Relaxed crystal structures

Ba2Mn3As2O2 (I4/mmm), relaxed in r2SCAN:
{"group": "I4/mmm", "cell": {"a": 4.213, "c": 19.961}, "sites": [["Ba", "4e", 0, 0, 0.411], ["Mn", "2a", 0, 0, 0], ["Mn", "4d", 0, 0.5, 0.25], ["As", "4e", 0, 0, 0.1766], ["O", "4c", 0, 0.5, 0]]}

Ba2Mn2As2O (C2/m), relaxed in r2SCAN:
{"group": "I2/m", "cell": {"a": 7.53, "b": 4.199, "c": 10.3, "beta": 96.62}, "sites": [["Ba", "4i", 0.7474, 0, 0.4509], ["Mn", "4i", 0.1187, 0, 0.1865], ["As", "4i", 0.4591, 0, 0.1895], ["O", "2a", 0, 0, 0]]}

Ba8Mn2As2O7 (R-3m), relaxed in r2SCAN:
{"group": "R-3m", "cell": {"a": 4.026, "c": 89.611}, "sites": [["Ba", "6c", 0, 0, 0.045], ["Ba", "6c", 0, 0, 0.7465], ["Ba", "6c", 0, 0, 0.4479], ["Ba", "6c", 0, 0, 0.1493], ["Mn", "6c", 0, 0, 0.3422], ["As", "6c", 0, 0, 0.6858], ["O", "6c", 0, 0, 0.3949], ["O", "6c", 0, 0, 0.0966], ["O", "6c", 0, 0, 0.7983], ["O", "3b", 0, 0, 0.5]]}

Ba4MnO5 (Pmmn), relaxed in r2SCAN:
{"group": "Pmmn", "origin": 2, "cell": {"a": 4.005, "b": 3.899, "c": 24.556}, "sites": [["Mn", "2a", 0.25, 0.25, 0.0286], ["O", "2b", 0.25, 0.75, 0.9907], ["O", "2a", 0.25, 0.25, 0.1123], ["Ba", "2a", 0.25, 0.25, 0.8939], ["Ba", "2a", 0.25, 0.25, 0.2197], ["O", "2a", 0.25, 0.25, 0.7824], ["O", "2a", 0.25, 0.25, 0.3327], ["Ba", "2a", 0.25, 0.25, 0.6683], ["Ba", "2a", 0.25, 0.25, 0.4439], ["O", "2a", 0.25, 0.25, 0.5567]]}

Ba4MnO5 (Pmmn), relaxed in PBE:
{"group": "Pmmn", "origin": 2, "cell": {"a": 3.999, "b": 3.941, "c": 24.66}, "sites": [["Mn", "2a", 0.25, 0.25, 0.0288], ["O", "2b", 0.25, 0.75, 0.9937], ["O", "2a", 0.25, 0.25, 0.1118], ["Ba", "2a", 0.25, 0.25, 0.894], ["Ba", "2a", 0.25, 0.25, 0.2196], ["O", "2a", 0.25, 0.25, 0.7828], ["O", "2a", 0.25, 0.25, 0.3322], ["Ba", "2a", 0.25, 0.25, 0.6682], ["Ba", "2a", 0.25, 0.25, 0.4438], ["O", "2a", 0.25, 0.25, 0.5569]]}

Ba9Mn2O9 (I4/mmm), relaxed in r2SCAN:
{"group": "I4/mmm", "cell": {"a": 3.908, "c": 55.183}, "sites": [["O", "2a", 0, 0, 0], ["Ba", "2b", 0, 0, 0.5], ["Ba", "4e", 0, 0, 0.0501], ["O", "4e", 0, 0, 0.1012], ["Ba", "4e", 0, 0, 0.1502], ["O", "4e", 0, 0, 0.2025], ["Mn", "4e", 0, 0, 0.2387], ["Ba", "4e", 0, 0, 0.2997], ["O", "4e", 0, 0, 0.349], ["Ba", "4e", 0, 0, 0.3998], ["O", "4e", 0, 0, 0.4496]]}

Ba8Mn2O9 (P-3m1), relaxed in r2SCAN:
{"group": "P-3m1", "cell": {"a": 3.919, "c": 30.244}, "sites": [["Mn", "2d", "1/3", "2/3", 0.0252], ["O", "2d", "1/3", "2/3", 0.0838], ["Ba", "2d", "1/3", "2/3", 0.8706], ["O", "2c", 0, 0, 0.1825], ["Ba", "2d", "1/3", "2/3", 0.2354], ["O", "2d", "1/3", "2/3", 0.7117], ["Ba", "2c", 0, 0, 0.3412], ["O", "2d", "1/3", "2/3", 0.3941], ["Ba", "2d", "1/3", "2/3", 0.5529], ["O", "1b", 0, 0, 0.5]]}

Ba8Mn2O9 (P-4m2), relaxed in r2SCAN:
{"group": "P-4m2", "cell": {"a": 3.916, "c": 24.7}, "sites": [["O", "1a", 0, 0, 0], ["Mn", "2g", 0, 0.5, 0.0259], ["O", "2g", 0, 0.5, 0.1077], ["Ba", "2g", 0, 0.5, 0.8903], ["Ba", "2g", 0, 0.5, 0.2218], ["O", "2g", 0, 0.5, 0.7828], ["O", "2g", 0, 0.5, 0.3309], ["Ba", "2g", 0, 0.5, 0.6667], ["Ba", "2g", 0, 0.5, 0.4444], ["O", "2g", 0, 0.5, 0.5565]]}
